Tetragonal KTlH2I4 from first principles

This crystal was derived from KTlH2Cl4 (I422; itself a constructed crystal) by replacing Cl by I.

Method
The geometry is from r2SCAN (our DFT code, 500 eV cutoff) under symmetry constraints. Values from the hybrid HSE06 (VASP), PBEsol (our DFT code) and r2SCAN+SOC (our DFT code) follow a separate relaxation.

Computing times, on virtual CPUs of a shared AMD EPYC server
Method | k-points | One run
r2SCAN (our DFT code) | 6×6×6 | 98 s on 1 CPU
PBEsol (our DFT code) | 6×6×6 | 70 s on 1 CPU
MS1 (VASP) | 6×6×6 | not given
r2SCAN+SOC (our DFT code) | 6×6×6 | 76 s on 2 CPUs
B3LYP (our DFT code) | 3×3×3 | 61 s on 2 CPUs
HSE06 (VASP) | 3×3×3 | not given
One run is the wall time to compute the 8-atom cell from scratch, at fixed geometry with those k-points, plus any analysis of its bands, orbitals and charges, which differs between methods. Semilocal runs correct the energies, forces and stresses of B3LYP (our DFT code) and HSE06 (VASP) for a coarse k-mesh, and a single run's time leaves them out.

The formation energy's elemental references include the I2 molecule. The HSE06 k-mesh is coarse, which can put its gap about 0.05 eV off.

Properties
Property | Method and value
Band gap (eV) | r2SCAN gives 3.64, HSE06 gives 4.01, PBEsol gives 3.09, r2SCAN+SOC gives 2.81
Formation energy (eV/atom) | r2SCAN gives −0.734, HSE06 gives −0.642, PBEsol gives −0.691, r2SCAN+SOC gives −0.704
Volume per atom (Å³) | r2SCAN gives 34.32, HSE06 gives 35.47, PBEsol gives 32.37, r2SCAN+SOC gives 34.18
Bulk modulus (GPa) | PBEsol gives 13
Harmonic-mean electron mass (m_e) | r2SCAN+SOC gives 0.524
Long-wavelength refractive index | r2SCAN gives 2.04, PBEsol gives 2.20
Shear modulus (GPa) | PBEsol gives 6
Debye temperature from elasticity (K) | PBEsol gives 120
Highest TO phonon at Γ (cm⁻¹) | r2SCAN gives 727, PBEsol gives 874

In r2SCAN the conduction edge is mainly Tl p. The hybrid B3LYP in our DFT code disagrees on the volume per atom, giving 38.59 Å³.

Stability
At 0 K, r2SCAN finds a vibration that is very soft or unstable.

Structure
The crystal is tetragonal, I422 (No. 97), with a = 8.057 Å, c = 8.458 Å. Its sites are H 4d (0, 1/2, 1/4); I 8j (0.168, 0.332, 1/4); K 2a (0, 0, 0); Tl 2b (0, 0, 1/2).